Relaxed structures: SrIr2O6

A uniaxial stress strained SrIr2O6 along [0001]. Positive strain is tensile. Indices refer to the conventional cell of the ordered crystal (P-31m). The atoms and the rest of the lattice relaxed, so that the only stress is the imposed one.

SrIr2O6 (P-31m), spin-polarized, relaxed in PBEsol (VASP) (doubtful):
{"group": "P-31m", "cell": {"a": 5.297, "c": 5.134}, "sites": [["Ir", "2d", "1/3", "2/3", 0.5], ["O", "6k", 0, 0.3814, 0.2951], ["Sr", "1a", 0, 0, 0]]}

SrIr2O6 (P-31m), +0.75% uniaxial strain along [0001], spin-polarized, relaxed in r2SCAN (VASP):
{"group": "P-31m", "cell": {"a": 5.298, "c": 5.239}, "sites": [["Ir", "2d", "1/3", "2/3", 0.5], ["O", "6k", 0, 0.3775, 0.2991], ["Sr", "1a", 0, 0, 0]]}

SrIr2O6 (P-31m), +0.75% uniaxial strain along [0001], spin-polarized, relaxed in PBEsol (VASP) (doubtful):
{"group": "P-31m", "cell": {"a": 5.293, "c": 5.166}, "sites": [["Ir", "2d", "1/3", "2/3", 0.5], ["O", "6k", 0, 0.3807, 0.2962], ["Sr", "1a", 0, 0, 0]]}

SrIr2O6 (P-31m), +1.5% uniaxial strain along [0001], spin-polarized, relaxed in r2SCAN (VASP):
{"group": "P-31m", "cell": {"a": 5.292, "c": 5.278}, "sites": [["Ir", "2d", "1/3", "2/3", 0.5], ["O", "6k", 0, 0.3772, 0.3001], ["Sr", "1a", 0, 0, 0]]}

SrIr2O6 (P-31m), +1.5% uniaxial strain along [0001], spin-polarized, relaxed in PBEsol (VASP):
{"group": "P-31m", "cell": {"a": 5.284, "c": 5.204}, "sites": [["Ir", "2d", "1/3", "2/3", 0.5], ["O", "6k", 0, 0.3797, 0.2976], ["Sr", "1a", 0, 0, 0]]}

SrIr2O6 (P-31m), +2.25% uniaxial strain along [0001], spin-polarized, relaxed in r2SCAN (VASP):
{"group": "P-31m", "cell": {"a": 5.285, "c": 5.317}, "sites": [["Ir", "2d", "1/3", "2/3", 0.5], ["O", "6k", 0, 0.3769, 0.301], ["Sr", "1a", 0, 0, 0]]}

SrIr2O6 (P-31m), +2.25% uniaxial strain along [0001], spin-polarized, relaxed in PBEsol (VASP):
{"group": "P-31m", "cell": {"a": 5.277, "c": 5.243}, "sites": [["Ir", "2d", "1/3", "2/3", 0.5], ["O", "6k", 0, 0.379, 0.2987], ["Sr", "1a", 0, 0, 0]]}

SrIr2O6 (P-31m), +2.25% uniaxial strain along [0001], other dimensions held, spin-polarized, relaxed in r2SCAN (VASP):
{"group": "P-31m", "cell": {"a": 5.306, "c": 5.317}, "sites": [["Ir", "2d", "1/3", "2/3", 0.5], ["O", "6k", 0, 0.3772, 0.3018], ["Sr", "1a", 0, 0, 0]]}

SrIr2O6 (P-31m), +2.25% uniaxial strain along [0001], other dimensions held, spin-polarized, relaxed in PBEsol (VASP):
{"group": "P-31m", "cell": {"a": 5.3, "c": 5.243}, "sites": [["Ir", "2d", "1/3", "2/3", 0.5], ["O", "6k", 0, 0.3796, 0.2995], ["Sr", "1a", 0, 0, 0]]}
